Relaxed point defects in SrBiClO2 (Cmcm)

Each is one defect in a periodic cell, named by the atoms that it adds and removes. Nearby atoms may have rearranged, and its site needn't be the most stable one. Unless it was free, the lattice is the bulk crystal's, which may come from another functional.

One interstitial H atom (Bi12Cl12HO24Sr12, charge +1), loosely relaxed in r2SCAN+rVV10:
61
Lattice="0 0 -11.1851 8.5518 -6.1314 -5.5925 -8.5518 -6.1314 -5.5925" pbc="T T T"
Bi -0.068 -11.159 -20.848
Cl -0.022 -9.159 -18.151
O 1.526 -6.147 -16.783
Bi -0.034 -11.227 -15.41
Cl -2.874 -9.278 -15.373
Cl 2.848 -9.257 -15.447
Sr -0.02 -7.488 -15.384
Sr 5.718 -7.5 -15.392
Bi -2.889 -5.108 -15.379
Bi 2.857 -5.114 -15.386
Sr -5.667 -7.649 -15.308
O -7.257 -6.157 -13.978
O -4.217 -6.168 -13.997
O 4.175 -6.156 -13.992
O -1.542 -6.134 -13.986
O 1.504 -6.131 -13.99
O 7.17 -6.132 -13.955
Cl -0.016 -9.149 -12.604
Bi -2.853 -7.179 -12.592
Bi 2.824 -7.169 -12.597
Sr -5.716 -4.792 -12.582
Sr -0.007 -4.782 -12.587
Sr 5.645 -4.76 -12.569
Cl -2.729 -2.95 -12.578
Cl 2.831 -2.989 -12.566
O -1.512 -6.157 -11.195
O 1.497 -6.157 -11.188
O 4.161 -6.155 -11.194
O -7.241 -6.137 -11.165
O -4.188 -6.14 -11.203
O 7.184 -6.135 -11.184
Cl -2.854 -9.282 -9.783
Cl 2.847 -9.299 -9.785
Sr -5.707 -7.509 -9.79
Sr -0.014 -7.512 -9.789
Sr 5.66 -7.538 -9.817
Bi -2.831 -5.117 -9.817
Bi 2.833 -5.136 -9.79
Cl 0.025 -3.099 -9.79
O 1.511 -6.165 -8.389
O 7.194 -6.201 -8.413
O -7.229 -6.081 -8.352
O -4.19 -6.133 -8.427
O -1.525 -6.144 -8.391
O 4.191 -6.143 -8.396
Sr -5.618 -4.638 -7.196
Bi 2.865 -7.17 -6.992
Bi -2.885 -7.145 -6.99
Sr -0.002 -4.787 -7.001
Sr 5.709 -4.771 -6.999
Cl -2.852 -3.009 -7.022
Cl 2.829 -3.013 -6.976
Bi -0.032 -1.048 -6.972
O -4.253 -6.1 -5.604
O -1.55 -6.118 -5.594
O 4.214 -6.131 -5.601
O 7.371 -6.097 -5.592
O -7.021 -5.875 -5.451
H -6.245 -5.456 -5.021
Cl 0.005 -3.078 -4.132
Bi -0.028 -1.032 -1.487

One interstitial H atom (Bi12Cl12HO24Sr12, charge -1), relaxed in r2SCAN+rVV10:
61
Lattice="0 0 -11.1851 8.5518 -6.1314 -5.5925 -8.5518 -6.1314 -5.5925" pbc="T T T"
Bi 0.004 -11.248 -20.967
Cl 0.003 -9.17 -18.169
O -1.533 -6.165 -16.791
O 4.191 -6.142 -16.764
O 7.214 -6.146 -16.749
Bi 0.007 -11.228 -15.376
Cl 2.867 -9.273 -15.382
Sr -5.686 -7.559 -15.434
Sr 0.025 -7.492 -15.384
Bi -2.855 -5.122 -15.396
Bi 2.847 -5.098 -15.393
Sr 5.688 -7.478 -15.348
Cl -2.369 -9.215 -15.035
O -7.221 -6.177 -14.006
O -4.181 -6.174 -14.007
O -1.504 -6.108 -13.983
O 1.514 -6.138 -14.006
O 4.179 -6.094 -13.956
O 7.196 -6.097 -13.952
Cl 2.493 -2.962 -12.948
Bi -2.825 -7.153 -12.585
Bi 2.835 -7.169 -12.593
Sr -5.706 -4.786 -12.625
Sr 0.003 -4.749 -12.608
Cl -2.851 -3.022 -12.588
Cl 0.116 -9.15 -12.489
Sr 5.642 -4.73 -12.489
O 4.185 -6.198 -11.163
O -7.22 -6.134 -11.223
O -4.181 -6.107 -11.206
O -1.501 -6.105 -11.18
O 1.51 -6.125 -11.239
O 7.203 -6.128 -11.162
H 4.065 -3.408 -10.891
Cl -2.85 -9.258 -9.782
Cl 2.876 -9.285 -9.783
Sr -5.714 -7.491 -9.844
Sr 0.022 -7.491 -9.8
Sr 5.707 -7.503 -9.753
Bi -2.853 -5.109 -9.783
Bi 2.889 -5.055 -9.836
Cl -0.024 -3.124 -9.795
O -7.212 -6.154 -8.403
O -4.2 -6.16 -8.402
O -1.541 -6.173 -8.39
O 1.468 -6.212 -8.357
O 4.209 -6.103 -8.376
O 7.219 -6.112 -8.377
Bi -2.883 -7.201 -6.992
Bi 2.846 -7.158 -7.016
Sr -5.714 -4.779 -7.008
Sr 0 -4.808 -7.015
Sr 5.712 -4.77 -6.955
Cl -2.873 -3.023 -7.005
Cl 2.871 -2.997 -7.018
Bi -0.026 -1.026 -6.993
O -7.215 -6.145 -5.607
O -4.201 -6.147 -5.616
O 1.518 -6.136 -5.602
Cl -0.114 -3.146 -4.287
Bi -0.002 -1.037 -1.407

One interstitial H atom (Bi12Cl12HO24Sr12, atomic moments summing to 0.7 μB), loosely relaxed in r2SCAN+rVV10:
61
Lattice="0 0 -11.1851 8.5518 -6.1314 -5.5925 -8.5518 -6.1314 -5.5925" pbc="T T T"
Bi -0.164 -11.157 -20.833
Cl 0.005 -9.155 -18.148
O 1.523 -6.139 -16.777
O 7.307 -6.187 -16.673
O 4.214 -6.139 -16.735
Sr -5.764 -7.477 -15.47
Bi -2.873 -5.13 -15.458
Bi 0.015 -11.288 -15.355
Cl -2.858 -9.277 -15.384
Cl 2.834 -9.252 -15.432
Sr -0.012 -7.513 -15.396
Bi 2.841 -5.123 -15.362
Sr 5.683 -7.536 -15.34
O -4.24 -6.161 -14.079
O -7.333 -6.173 -14.013
O 1.489 -6.159 -13.987
O -1.556 -6.134 -14.03
O 4.154 -6.153 -13.939
O 7.108 -6.149 -13.881
Bi -2.888 -7.187 -12.663
Cl -0.06 -9.117 -12.602
Bi 2.813 -7.178 -12.56
Sr -5.73 -4.801 -12.619
Sr -0.034 -4.774 -12.624
Cl -2.991 -3.078 -12.552
Cl 2.864 -3.041 -12.594
Sr 5.645 -4.795 -12.489
O -4.204 -6.156 -11.265
O -7.237 -6.165 -11.225
O -1.525 -6.192 -11.24
O 1.501 -6.105 -11.197
O 4.172 -6.201 -11.132
O 7.196 -6.187 -11.115
Sr -5.697 -7.577 -9.88
Bi -2.835 -5.157 -9.862
Cl -2.894 -9.285 -9.812
Sr 0.016 -7.496 -9.818
Bi 2.861 -5.111 -9.767
Cl -0.01 -3.158 -9.801
Sr 5.711 -7.531 -9.694
Cl 2.929 -9.086 -9.641
O -7.158 -6.213 -8.457
O -4.148 -6.247 -8.504
O -1.493 -6.153 -8.427
O 1.533 -6.155 -8.399
O 7.261 -6.175 -8.314
O 4.215 -6.097 -8.341
Sr -5.591 -4.755 -7.264
Bi -2.819 -7.213 -7.049
Bi 2.879 -7.162 -6.972
Sr 0.014 -4.792 -7.014
Cl -2.899 -3.055 -7.036
Cl 2.826 -3.006 -7.041
Bi -0.056 -1.076 -6.964
Sr 5.759 -4.796 -6.938
O -4.181 -6.158 -5.709
O -1.511 -6.164 -5.633
O -6.851 -5.415 -5.307
H -6.3 -4.792 -4.779
Cl -0.002 -3.203 -4.307
Bi 0.054 -1.136 -1.393
